Relaxed surfaces of KC16Ca4Hg2Tl (P-3m1)

Miller indices refer to the conventional cell with roughly a = 5.0 Å, c = 17.4 Å. A slab's termination, or an adsorbate's site, needn't be the most stable one. Unless it was free, the lattice is the bulk crystal's, which may come from another functional.

A (0001) slab (32 C, 8 Ca, 4 Hg, 2 K and 2 Tl atoms), relaxed in r2SCAN+rVV10 with the first 14 atoms held:
48
Lattice="4.9675 0 0 0 8.604 0 0 0 33.0148" pbc="T T F"
Ca 0 0 12.795
Ca 2.484 4.302 12.795
Hg 0 2.868 14.242
Hg 2.484 7.17 14.242
Ca 2.484 1.434 15.277
Ca 0 5.736 15.277
Tl 0 0 16.507
Tl 2.484 4.302 16.507
Ca 0 2.868 17.738
Ca 2.484 7.17 17.738
Hg 2.484 1.434 18.773
Hg 0 5.736 18.773
Ca 0 0 20.22
Ca 2.484 4.302 20.22
K 0 0.008 7.763
C 1.246 0.728 10.406
C 3.722 0.728 10.406
C 0 1.449 10.401
C 2.484 1.445 10.404
C 0 2.878 10.392
C 2.484 2.875 10.383
C 1.24 3.593 10.376
C 3.728 3.593 10.376
C 1.24 5.024 10.377
C 3.727 5.024 10.377
C 0 5.739 10.396
C 2.484 5.743 10.38
C 0 7.169 10.403
C 2.484 7.172 10.399
C 1.246 7.889 10.403
C 3.722 7.889 10.403
C 1.244 0.709 22.639
C 3.723 0.709 22.639
C 0 1.427 22.632
C 2.484 1.424 22.622
C 0 2.857 22.61
C 2.484 2.853 22.613
C 1.238 3.574 22.609
C 3.729 3.574 22.609
C 1.238 5.017 22.612
C 3.73 5.017 22.612
C 0 5.734 22.616
C 2.484 5.737 22.612
C 0 7.163 22.635
C 2.484 7.167 22.619
C 1.244 7.881 22.637
C 3.724 7.881 22.637
K 2.484 4.294 25.251

A (0001) slab (16 C, 4 Ca, 2 Hg, 1 K and 1 Tl atoms), relaxed in r2SCAN+rVV10 with the first 5 atoms held:
24
Lattice="4.9675 0 0 -2.4838 4.302 0 0 0 30.4001" pbc="T T F"
Ca 0 0 12.795
Hg 0 2.868 14.242
Ca 2.484 1.434 15.277
Tl 0 0 16.507
Ca 0 2.868 17.738
K 0 0 7.713
C 1.245 0.719 10.409
C 3.723 0.719 10.409
C 0 1.438 10.407
C 2.484 1.434 10.407
C 0 2.868 10.401
C 2.484 2.864 10.409
C -1.239 3.583 10.407
C 1.239 3.583 10.407
Hg 2.484 1.434 18.787
Ca 0 0 20.208
C 2.484 1.434 22.64
C 0 2.868 22.635
C 1.244 0.718 22.655
C 3.723 0.718 22.655
C 0 1.436 22.653
C 2.484 2.865 22.655
C -1.24 3.584 22.653
C 1.24 3.584 22.653

A (11-22) slab (80 C, 20 Ca, 10 Hg, 5 K and 5 Tl atoms), relaxed in r2SCAN+rVV10 with the first 50 atoms held:
120
Lattice="8.604 0 0 0 18.1479 0 0 0 28.9347" pbc="T T F"
Tl 0 7.034 12.078
K 4.302 16.108 12.078
Ca 2.868 8.218 12.415
C 0.719 13.248 12.552
C 3.583 13.244 12.558
C 5.021 13.246 12.559
C 7.885 13.246 12.552
Hg 5.736 9.213 12.699
C 1.434 0.479 12.795
C 2.864 0.484 12.797
C 5.74 0.482 12.796
C 7.17 0.475 12.794
Ca 0 10.605 13.095
Ca 4.302 2.784 13.451
C 1.438 12.905 13.749
C 7.166 12.907 13.75
Hg 7.17 4.175 13.847
C 2.868 12.91 13.751
C 5.736 12.914 13.752
C 0.719 0.145 13.988
C 3.583 0.141 13.994
C 5.021 0.143 13.994
C 7.885 0.143 13.987
Ca 1.434 5.171 14.13
Tl 4.302 6.355 14.467
K 0 15.428 14.467
Ca 7.17 7.538 14.804
C 0.719 12.566 14.948
C 3.583 12.566 14.941
C 5.021 12.568 14.941
C 7.885 12.564 14.947
Hg 1.434 8.534 15.088
C 1.438 17.95 15.185
C 2.868 17.943 15.183
C 5.736 17.947 15.184
C 7.166 17.952 15.185
Ca 4.302 9.926 15.484
Ca 0 2.104 15.84
C 1.434 12.234 16.141
C 2.864 12.227 16.139
C 5.74 12.225 16.138
C 7.17 12.23 16.139
Hg 2.868 3.496 16.236
C 0.719 17.611 16.383
C 3.583 17.611 16.376
C 5.021 17.613 16.377
C 7.885 17.609 16.383
Ca 5.736 4.491 16.519
Tl 0 5.675 16.856
K 4.302 14.749 16.856
C 4.911 14.093 7.856
C 3.683 14.21 7.862
Ca 0.257 12.522 8
Hg 7.157 6.056 8.81
C 5.828 13.943 8.922
C 7.214 13.939 8.902
C 2.788 14.149 8.963
C 1.409 14.271 8.97
Ca 1.565 6.836 9.134
K 8.586 16.957 9.058
C 3.685 1.657 9.439
C 4.918 1.696 9.45
Tl 4.33 8.257 9.573
Ca 7.237 9.04 9.882
Ca 0.066 3.128 10.04
Hg 1.499 9.917 10.105
C 5.022 13.821 10.147
C 3.592 13.879 10.161
C 7.879 13.87 10.155
C 0.731 13.976 10.182
C 1.398 1.193 10.408
C 2.784 1.231 10.443
C 7.208 1.282 10.439
C 5.82 1.291 10.464
Ca 4.228 11.282 10.803
Hg 2.674 4.922 11.35
C 5.748 13.546 11.361
C 1.436 13.621 11.377
C 2.86 13.605 11.375
C 7.172 13.567 11.362
C 0.732 0.798 11.591
C 3.584 0.843 11.606
C 7.872 0.819 11.598
C 5.021 0.856 11.611
Ca 5.645 5.924 11.554
C 0.732 11.89 17.337
C 3.583 11.854 17.324
C 5.02 11.866 17.328
C 7.872 11.911 17.344
Ca 2.959 6.785 17.38
Hg 5.929 7.787 17.585
C 7.168 17.236 17.558
C 1.432 17.29 17.573
C 2.856 17.311 17.573
C 5.744 17.252 17.56
Ca 4.376 1.427 18.132
C 1.396 11.427 18.496
C 2.783 11.418 18.471
C 5.82 11.478 18.491
C 7.206 11.516 18.527
Hg 7.105 2.793 18.83
C 7.873 16.881 18.752
C 0.725 16.987 18.78
C 3.582 17.036 18.787
C 5.012 16.978 18.773
Ca 8.538 9.581 18.894
Ca 1.367 3.669 19.053
Tl 4.274 4.452 19.362
C 3.686 11.013 19.484
C 4.919 11.052 19.496
Ca 7.039 5.873 19.801
K 0.017 13.9 19.876
C 7.195 16.586 19.965
C 5.816 16.708 19.972
C 1.39 16.918 20.033
C 2.776 16.914 20.013
Hg 1.447 6.653 20.125
Ca 8.347 0.187 20.934
C 4.92 16.647 21.072
C 3.693 16.764 21.078

A (10-10) slab (48 C, 12 Ca, 6 Hg, 3 K and 3 Tl atoms), relaxed in r2SCAN+rVV10 with the first 44 atoms held:
72
Lattice="4.9675 0 0 0 17.4548 0 0 0 32.7679" pbc="T T F"
C 1.238 2.621 12.801
C 3.729 2.621 12.801
C 1.239 14.831 12.801
C 3.729 14.831 12.801
C 0 2.615 13.516
C 2.484 2.624 13.52
Hg 0 6.462 13.516
Ca 0 9.958 13.516
C 0 14.836 13.516
C 2.484 14.833 13.52
C 0 2.621 14.946
C 2.484 2.619 14.95
Ca 2.484 7.497 14.95
Hg 2.484 10.993 14.95
C 0 14.831 14.946
C 2.484 14.84 14.95
C 1.245 2.624 15.665
C 3.723 2.624 15.665
C 1.245 14.833 15.665
C 3.722 14.833 15.665
K 0 0 16.384
Ca 0 5.015 16.384
Tl 0 8.727 16.384
Ca 0 12.44 16.384
C 1.245 2.621 17.103
C 3.722 2.621 17.103
C 1.245 14.831 17.103
C 3.723 14.831 17.103
C 0 2.624 17.822
C 2.484 2.615 17.818
Hg 2.484 6.462 17.818
Ca 2.484 9.958 17.818
C 0 14.833 17.822
C 2.484 14.836 17.818
C 2.484 2.621 19.248
C 2.484 14.831 19.248
C 0 2.619 19.252
Ca 0 7.497 19.252
Hg 0 10.993 19.252
C 0 14.84 19.252
C 1.239 2.624 19.967
C 3.729 2.624 19.967
C 1.238 14.833 19.967
C 3.729 14.833 19.967
Ca 0 5.548 7.36
Hg 2.484 7.535 8.3
C 1.233 4.856 9.283
C 3.735 4.856 9.283
C 0 4.275 9.737
C 2.484 4.305 9.714
Ca 0 6.962 10.293
K 2.484 14.787 10.42
C 0 3.311 10.81
C 2.484 3.282 10.758
C 1.24 2.964 11.415
C 3.727 2.964 11.415
Tl 2.484 8.346 11.915
Ca 2.484 5.103 12.406
Ca 2.484 12.352 20.362
Tl 2.484 9.109 20.853
C 1.24 14.491 21.353
C 3.727 14.491 21.353
C 0 14.144 21.958
C 2.484 14.173 22.01
K 2.484 2.668 22.348
Ca 0 10.493 22.475
C 0 13.18 23.03
C 2.484 13.15 23.054
C 1.233 12.599 23.485
C 3.735 12.599 23.485
Hg 2.484 9.92 24.468
Ca 0 11.907 25.408

A (10-10) slab (80 C, 20 Ca, 10 Hg, 5 K and 5 Tl atoms), relaxed in r2SCAN+rVV10 with the first 44 atoms held:
120
Lattice="4.9675 0 0 0 17.4548 0 0 0 41.3719" pbc="T T F"
C 1.245 2.621 17.103
C 3.722 2.621 17.103
C 1.245 14.831 17.103
C 3.723 14.831 17.103
C 0 2.624 17.822
C 2.484 2.615 17.818
Hg 2.484 6.462 17.818
Ca 2.484 9.958 17.818
C 0 14.833 17.822
C 2.484 14.836 17.818
C 2.484 2.621 19.248
C 2.484 14.831 19.248
C 0 2.619 19.252
Ca 0 7.497 19.252
Hg 0 10.993 19.252
C 0 14.84 19.252
C 1.239 2.624 19.967
C 3.729 2.624 19.967
C 1.238 14.833 19.967
C 3.729 14.833 19.967
K 2.484 0 20.686
Ca 2.484 5.015 20.686
Tl 2.484 8.727 20.686
Ca 2.484 12.44 20.686
C 1.238 2.621 21.405
C 3.729 2.621 21.405
C 1.239 14.831 21.405
C 3.729 14.831 21.405
C 0 2.615 22.12
C 2.484 2.624 22.124
Hg 0 6.462 22.12
Ca 0 9.958 22.12
C 0 14.836 22.12
C 2.484 14.833 22.124
C 0 2.621 23.55
C 2.484 2.619 23.554
Ca 2.484 7.497 23.554
Hg 2.484 10.993 23.554
C 0 14.831 23.55
C 2.484 14.84 23.554
C 1.245 2.624 24.269
C 3.723 2.624 24.269
C 1.245 14.833 24.269
C 3.722 14.833 24.269
Ca 0 5.744 7.34
Hg 2.484 7.775 8.083
C 1.234 5.222 9.318
C 3.734 5.222 9.318
C 0 4.659 9.795
C 2.484 4.674 9.757
Ca 0 7.403 10.144
C 2.484 3.663 10.81
C 0 3.711 10.88
K 2.484 12.483 10.861
C 1.242 3.342 11.47
C 3.726 3.342 11.47
Tl 2.484 8.824 11.797
Ca 2.484 5.533 12.369
C 1.243 2.913 12.83
C 3.725 2.913 12.83
Ca 0 10.744 12.959
Hg 0 7.202 13.267
C 1.237 12.925 13.33
C 3.731 12.925 13.33
C 0 2.81 13.531
C 2.484 2.791 13.537
C 0 13.442 13.849
C 2.484 13.443 13.829
Ca 2.484 7.847 14.875
Hg 2.484 10.845 14.872
C 0 2.676 14.952
C 2.484 2.681 14.953
C 0 14.31 15.019
C 2.484 14.271 15.028
C 1.244 2.652 15.668
C 3.723 2.652 15.668
C 1.248 14.554 15.69
C 3.719 14.554 15.69
K 0 17.349 15.978
Ca 0 5.147 16.202
Tl 0 8.673 16.415
Ca 0 12.251 16.429
Ca 0 5.203 24.943
Tl 0 8.782 24.957
Ca 0 12.308 25.17
K 0 0.105 25.394
C 1.248 2.901 25.681
C 3.719 2.901 25.681
C 1.244 14.803 25.704
C 3.723 14.803 25.704
C 2.484 3.184 26.344
C 0 3.145 26.353
C 0 14.778 26.419
C 2.484 14.774 26.419
Hg 2.484 6.61 26.5
Ca 2.484 9.608 26.497
C 0 4.013 27.523
C 2.484 4.012 27.543
C 0 14.645 27.841
C 2.484 14.664 27.835
C 1.237 4.53 28.041
C 3.731 4.53 28.041
Hg 0 10.253 28.105
Ca 0 6.711 28.413
C 1.243 14.542 28.541
C 3.725 14.542 28.541
Ca 2.484 11.922 29.002
Tl 2.484 8.63 29.575
C 1.242 14.113 29.902
C 3.726 14.113 29.902
K 2.484 4.972 30.511
C 0 13.744 30.492
C 2.484 13.792 30.562
Ca 0 10.052 31.228
C 0 12.796 31.577
C 2.484 12.78 31.615
C 1.234 12.233 32.054
C 3.734 12.233 32.054
Hg 2.484 9.68 33.289
Ca 0 11.711 34.032

A (11-21) slab (80 C, 20 Ca, 10 Hg, 5 K and 5 Tl atoms), relaxed in r2SCAN+rVV10 with the first 41 atoms held:
120
Lattice="8.604 0 0 4.302 17.6307 0 0 0 27.4866" pbc="T T F"
Ca 7.17 9.509 11.642
C 0.719 2.073 11.835
C 3.583 2.07 11.841
C 5.021 2.072 11.841
C 7.885 2.071 11.834
Hg 10.038 10.533 11.788
Ca 4.302 11.966 11.992
C 5.74 14.333 12.328
C 7.17 14.338 12.329
C 10.038 14.342 12.33
C 11.468 14.336 12.329
K 4.302 16.931 12.698
C 1.438 1.895 13.067
C 2.868 1.889 13.066
C 5.736 1.893 13.067
C 7.166 1.898 13.068
Ca 8.604 4.265 13.404
Hg 2.868 5.698 13.608
C 3.583 14.158 13.561
C 5.021 14.16 13.562
C 7.885 14.159 13.555
C 9.323 14.161 13.555
Ca 5.736 6.722 13.754
Tl 8.604 7.941 13.927
Ca 2.868 9.159 14.101
Hg 5.736 10.184 14.247
C 0.719 1.722 14.3
C 3.583 1.721 14.293
C 5.021 1.723 14.294
C 7.885 1.72 14.3
Ca 8.604 11.616 14.45
C 5.736 13.992 14.789
C 7.166 13.986 14.788
C 10.042 13.984 14.787
C 11.472 13.988 14.788
K 8.604 16.581 15.157
C 1.434 1.543 15.526
C 2.864 1.548 15.527
C 5.74 1.546 15.526
C 7.17 1.539 15.525
Ca 4.302 3.915 15.863
K 8.565 0.194 7.376
K 4.299 0.132 7.476
C 1.489 2.58 8.19
C 2.814 2.589 8.206
C 5.797 2.632 8.214
C 7.122 2.683 8.206
Ca 8.726 4.635 8.295
Hg 2.716 6.727 8.541
Ca 5.829 7.582 8.61
Tl 8.572 9.255 8.737
C 7.939 15.222 8.757
C 9.265 15.207 8.754
C 4.949 15.339 8.824
C 12.254 15.324 8.819
Ca 2.94 9.986 8.934
Hg 5.884 10.831 9.332
C 0.716 2.34 9.385
C 3.59 2.376 9.382
C 5.019 2.401 9.385
C 7.89 2.373 9.388
Ca 8.527 12.613 9.411
C 5.744 14.923 9.919
C 7.164 14.911 9.918
C 10.041 14.885 9.911
C 11.461 14.899 9.913
C 1.438 2.215 10.612
C 2.864 2.212 10.613
C 5.742 2.239 10.617
C 7.167 2.229 10.613
Ca 4.193 4.67 10.703
Hg 7.098 5.973 10.97
Ca 9.902 7.201 11.146
C 3.585 14.581 11.107
C 5.018 14.589 11.108
C 7.889 14.621 11.124
C 9.318 14.613 11.122
Tl 4.266 8.312 11.353
C 3.586 13.829 16.002
C 5.017 13.832 16.001
C 7.885 13.786 16.005
C 9.323 13.787 16.006
Ca 9.993 6.391 16.244
Hg 7.059 5.412 16.334
C 0.713 1.27 16.732
C 7.892 1.282 16.734
Tl 4.331 7.457 16.654
C 3.587 1.349 16.756
C 5.018 1.363 16.758
Ca 7.206 8.781 16.752
Hg 10.257 9.497 17.23
C 5.736 13.624 17.213
C 7.166 13.58 17.219
C 10.041 13.583 17.221
C 11.472 13.625 17.215
C 1.436 1.05 17.956
C 2.847 1.122 17.968
C 7.172 1.099 17.966
C 5.76 1.168 17.977
C 7.884 13.317 18.427
C 9.324 13.325 18.43
C 3.579 13.443 18.44
C 5.025 13.439 18.437
Ca 8.692 3.297 18.452
Hg 2.703 4.904 18.466
C 0.662 0.812 19.136
C 7.947 0.847 19.142
C 3.671 0.952 19.094
C 4.936 0.981 19.103
Ca 5.617 5.451 19.141
Tl 8.486 6.619 19.123
Ca 2.813 7.769 19.603
Hg 6.025 8.495 19.633
C 7.12 12.887 19.56
C 10.089 12.914 19.569
C 5.772 13.005 19.581
C 11.435 13.024 19.59
Ca 4.312 11.147 19.718
Ca 8.616 10.981 19.784
K 4.309 15.713 20.329

A (11-23) slab (80 C, 20 Ca, 10 Hg, 5 K and 5 Tl atoms), relaxed in r2SCAN+rVV10 with the first 57 atoms held:
120
Lattice="8.604 0 0 4.302 18.9787 0 0 0 29.0359" pbc="T T F"
C 5.021 17.98 12.119
C 7.885 17.975 12.124
C 9.323 17.977 12.124
C 12.187 17.978 12.118
K 4.302 15.078 12.234
C 3.583 12.176 12.349
C 5.021 12.178 12.35
C 7.885 12.179 12.343
C 9.323 12.181 12.344
Hg 7.17 3.018 12.486
Ca 8.604 9.491 12.549
Ca 1.434 3.969 12.893
C 5.74 17.489 13.263
C 7.17 17.483 13.26
C 10.038 17.487 13.262
C 11.468 17.491 13.264
Tl 4.302 5.101 13.376
C 2.868 11.694 13.49
C 5.736 11.698 13.491
C 7.166 11.692 13.489
C 10.042 11.69 13.488
Ca 7.17 6.233 13.859
Ca 8.604 0.711 14.202
Hg 10.038 7.185 14.265
C 5.021 17.002 14.409
C 7.885 17.003 14.402
C 9.323 17.005 14.403
C 12.187 17 14.408
K 8.604 14.103 14.518
C 3.583 11.204 14.627
C 5.021 11.206 14.628
C 7.885 11.201 14.633
C 9.323 11.203 14.634
Hg 2.868 2.042 14.771
Ca 4.302 8.516 14.833
Ca 5.736 2.994 15.177
C 5.736 16.512 15.546
C 7.166 16.516 15.548
C 10.042 16.514 15.547
C 11.472 16.508 15.545
Tl 8.604 4.126 15.66
C 2.864 10.717 15.773
C 5.74 10.715 15.772
C 7.17 10.719 15.774
C 10.038 10.723 15.776
Ca 2.868 5.258 16.143
Hg 5.736 6.21 16.55
Ca 8.604 18.715 16.487
C 5.021 16.03 16.687
C 7.885 16.025 16.692
C 9.323 16.027 16.693
C 12.187 16.028 16.686
K 4.302 13.128 16.802
C 3.583 10.226 16.917
C 5.021 10.228 16.918
C 7.885 10.229 16.912
C 9.323 10.231 16.912
Ca 8.74 12.159 7.751
C 4.917 13.809 7.848
C 3.686 13.869 7.862
Tl 4.128 7.699 8.707
Ca 7.28 8.242 8.885
C 5.826 13.499 8.886
C 7.21 13.521 8.875
C 11.39 13.597 8.923
C 10.011 13.684 8.937
K 8.59 16.365 9.33
Hg 10.111 9.291 9.51
Hg 2.704 4.661 9.964
C 0.616 0.084 10.072
C 7.987 0.065 10.067
C 5.021 13.138 10.062
C 3.591 13.157 10.071
C 7.878 13.19 10.082
C 9.336 13.239 10.104
Ca 4.377 10.523 10.268
Ca 5.747 5.13 10.433
Ca 4.308 1.495 11.042
Tl 8.633 6.302 10.964
C 5.824 18.548 11.034
C 9.996 18.54 11.008
C 11.383 18.527 11.023
C 7.211 18.56 11.02
C 5.748 12.673 11.217
C 7.171 12.687 11.22
C 10.04 12.71 11.231
C 11.464 12.689 11.223
Ca 2.893 7.299 11.584
Hg 5.855 8.128 11.774
Hg 7.057 1.149 17.347
Ca 1.397 1.899 17.63
C 5.744 15.519 17.813
C 7.168 15.491 17.803
C 10.036 15.502 17.808
C 11.459 15.52 17.813
Ca 8.581 7.748 18.03
C 2.78 9.665 18.006
C 5.824 9.692 18.018
C 7.21 9.683 18.035
C 9.997 9.651 18.019
Tl 4.238 2.96 18.05
Ca 7.114 4.171 18.503
Ca 4.173 17.678 18.709
C 7.872 14.951 18.925
C 9.33 14.976 18.937
Hg 1.579 4.773 18.993
C 3.686 9.161 18.972
C 4.919 9.182 18.98
C 3.584 15.048 18.965
C 5.013 15.039 18.96
Hg 7.151 18.536 19.381
K 8.617 11.824 19.699
Ca 5.534 0.932 20.048
C 7.196 14.499 20.088
C 5.818 14.581 20.101
C 10 14.597 20.128
C 11.382 14.644 20.126
C 3.684 14.314 21.162
C 4.916 14.276 21.15
Ca 8.518 15.941 21.328
